Relaxed point defects in BaPt (P63/mmc)

Each is one defect in a periodic cell, named by the atoms that it adds and removes. Nearby atoms may have rearranged, and its site needn't be the most stable one. Unless it was free, the lattice is the bulk crystal's, which may come from another functional.

One Ba vacancy (Ba23Pt24), relaxed in r2SCAN:
47
Lattice="-10.165 0 0 5.0825 -8.8031 0 0 0 16.3552" pbc="T T T"
Pt -2.45 -4.349 0.015
Pt 2.45 -4.349 0.015
Pt 0 -0.106 0.015
Pt -5.082 0 0.01
Ba 0 -5.83 1.363
Ba -7.657 -1.486 1.363
Ba -2.508 -1.486 1.363
Pt -2.45 -4.349 2.711
Pt 2.45 -4.349 2.711
Pt 0 -0.106 2.711
Pt -5.082 0 2.716
Ba -2.67 -7.261 3.877
Ba 2.67 -7.261 3.877
Ba -5.082 -3.083 3.877
Ba 0 -2.934 4.11
Pt -5.082 0 5.395
Pt -5.082 -8.783 5.451
Pt -7.606 -4.412 5.451
Pt -2.559 -4.412 5.451
Ba 0 -5.91 6.728
Ba -7.588 -1.447 6.728
Ba -2.577 -1.447 6.728
Ba -5.082 -5.869 6.841
Pt -2.538 -4.4 8.176
Pt 2.538 -4.4 8.176
Pt -5.082 0 8.161
Pt 0 -0.004 8.176
Ba -2.53 -7.342 9.541
Ba 2.53 -7.342 9.541
Ba -5.082 -2.921 9.541
Ba 0 -2.934 9.541
Pt -2.538 -4.4 10.905
Pt 2.538 -4.4 10.905
Pt -5.082 0 10.92
Pt 0 -0.004 10.905
Ba -5.082 -5.869 12.24
Ba 0 -5.91 12.353
Ba -7.588 -1.447 12.353
Ba -2.577 -1.447 12.353
Pt -5.082 -8.783 13.63
Pt -7.606 -4.412 13.63
Pt -2.559 -4.412 13.63
Pt -5.082 0 13.686
Ba 0 -2.934 14.971
Ba -2.67 -7.261 15.204
Ba 2.67 -7.261 15.204
Ba -5.082 -3.083 15.204

One Pt vacancy (Ba24Pt23), relaxed in r2SCAN:
47
Lattice="-10.165 0 0 5.0825 -8.8031 0 0 0 16.3552" pbc="T T T"
Pt -2.541 -4.402 0
Pt 2.541 -4.402 0
Pt -5.082 0 0
Ba 0 -5.869 1.344
Ba -5.082 -5.871 1.402
Ba -7.626 -1.466 1.402
Ba -2.539 -1.466 1.402
Pt -7.608 -4.393 2.723
Pt -2.557 -4.393 2.723
Pt -5.082 -0.018 2.723
Pt 0 0 2.781
Ba -2.528 -7.328 4.106
Ba 2.528 -7.328 4.106
Ba -5.082 -2.934 4.107
Ba 0 -2.949 4.106
Pt 0 -8.8 5.451
Pt -2.539 -4.403 5.451
Pt 2.539 -4.403 5.451
Pt 0 0 5.488
Ba -5.082 -5.861 6.822
Ba 0 -5.869 6.822
Ba -7.617 -1.471 6.822
Ba -2.548 -1.471 6.822
Pt -2.541 -4.402 8.178
Pt 2.541 -4.402 8.178
Pt -5.082 0 8.178
Pt 0 0 8.178
Ba -2.535 -7.332 9.533
Ba 2.535 -7.332 9.533
Ba -5.082 -2.934 9.533
Ba 0 -2.942 9.533
Pt -7.621 -4.4 10.904
Pt -2.544 -4.4 10.904
Pt -5.082 -0.003 10.904
Pt 0 0 10.867
Ba -5.082 -5.854 12.249
Ba 0 -5.869 12.248
Ba -7.611 -1.475 12.249
Ba -2.554 -1.475 12.249
Pt 0 -8.785 13.633
Pt -2.526 -4.41 13.633
Pt 2.526 -4.41 13.633
Pt 0 0 13.574
Ba -2.543 -7.337 14.953
Ba 2.543 -7.337 14.953
Ba -5.082 -2.934 15.011
Ba 0 -2.932 14.953
